Relaxed structures from a DFT study of gaseous ZrCl2(NEtMe); name: dichloro(ethylmethylamido)zirconium

They can include metastable forms and fragments. An ion may have rearranged or come apart. Learned potentials proposed many of the starting structures.

The neutral form of ZrCl2(NEtMe) (3 C, 2 Cl, 8 H, 1 N and 1 Zr atoms, doublet), relaxed in ωB97X-D3(BJ):
15
pbc="F F F"
Zr 1.896 0.267 -0.708
Cl 2.253 2.584 -0.96
Cl 3.602 -1.281 -1.246
C -1.031 1.683 0.305
C -1.088 0.165 0.389
N 0.157 -0.453 -0.038
C 0.127 -1.911 0.039
H -1.983 2.124 0.637
H -0.232 2.091 0.946
H -0.846 2.023 -0.727
H -1.311 -0.147 1.427
H -1.917 -0.216 -0.237
H -0.047 -2.255 1.075
H -0.666 -2.332 -0.606
H 1.087 -2.342 -0.295

The cation of ZrCl2(NEtMe) (3 C, 2 Cl, 8 H, 1 N and 1 Zr atoms, charge +1, singlet), relaxed in ωB97X-D3(BJ):
15
pbc="F F F"
Zr 0.827 0.997 -1.14
Cl -0.029 2.877 -2.13
Cl 1.808 -0.458 -2.628
C 1.528 0.011 1.055
C 0.102 -0.565 0.881
N -0.597 0.051 -0.261
C -2.006 -0.281 -0.42
H 1.539 1.122 1.19
H 2.265 -0.315 0.285
H 1.975 -0.352 1.991
H -0.46 -0.335 1.8
H 0.162 -1.66 0.768
H -2.129 -1.365 -0.577
H -2.572 0.021 0.475
H -2.413 0.252 -1.29

The anion of ZrCl2(NEtMe) (3 C, 2 Cl, 8 H, 1 N and 1 Zr atoms, charge -1, singlet), relaxed in ωB97X-D3(BJ):
15
pbc="F F F"
Zr 1.937 0.29 -0.713
Cl 2.407 2.65 -0.584
Cl 3.428 -1.345 -1.69
C -1.057 1.672 0.242
C -1.096 0.152 0.353
N 0.162 -0.45 -0.01
C 0.155 -1.89 0.137
H -2.037 2.111 0.496
H -0.3 2.096 0.92
H -0.792 1.98 -0.782
H -1.37 -0.131 1.394
H -1.912 -0.242 -0.293
H -0.059 -2.202 1.182
H -0.601 -2.373 -0.52
H 1.136 -2.318 -0.131

The neutral form of ZrCl(NEtMe) (3 C, 1 Cl, 8 H, 1 N and 1 Zr atoms, triplet), relaxed in ωB97X-D3(BJ):
14
pbc="F F F"
Zr 0.802 -1.373 1.637
Cl -0.802 -2.812 2.632
C -1.786 -0.15 -0.305
C -0.459 0.509 -0.655
N 0.616 -0.006 0.171
C 1.914 0.593 -0.101
H -1.739 -1.241 -0.455
H -2.599 0.243 -0.934
H -2.054 0.035 0.749
H -0.538 1.607 -0.525
H -0.224 0.34 -1.725
H 2.252 0.412 -1.138
H 1.921 1.683 0.085
H 2.695 0.157 0.564

The cation of ZrCl(NEtMe) (3 C, 1 Cl, 8 H, 1 N and 1 Zr atoms, charge +1, doublet), relaxed in ωB97X-D3(BJ):
14
pbc="F F F"
Zr -0.441 -1.347 1.25
Cl -0.106 -1.401 3.519
C -0.773 -1.214 -1.233
C -0.083 0.138 -0.944
N 0.219 0.293 0.488
C 0.869 1.539 0.872
H -0.992 -1.315 -2.304
H -1.777 -1.312 -0.748
H -0.125 -2.1 -1.012
H 0.848 0.187 -1.533
H -0.75 0.948 -1.279
H 0.233 2.4 0.609
H 1.838 1.64 0.357
H 1.041 1.543 1.957

The anion of ZrCl(NEtMe) (3 C, 1 Cl, 8 H, 1 N and 1 Zr atoms, charge -1, doublet), relaxed in ωB97X-D3(BJ):
14
pbc="F F F"
Zr 0.792 -1.401 1.683
Cl -0.57 -2.959 2.953
C -1.81 -0.109 -0.396
C -0.453 0.528 -0.672
N 0.578 -0.013 0.172
C 1.878 0.574 -0.08
H -1.769 -1.197 -0.563
H -2.588 0.319 -1.052
H -2.107 0.05 0.653
H -0.533 1.631 -0.533
H -0.194 0.383 -1.746
H 2.231 0.404 -1.12
H 1.899 1.668 0.114
H 2.645 0.123 0.587
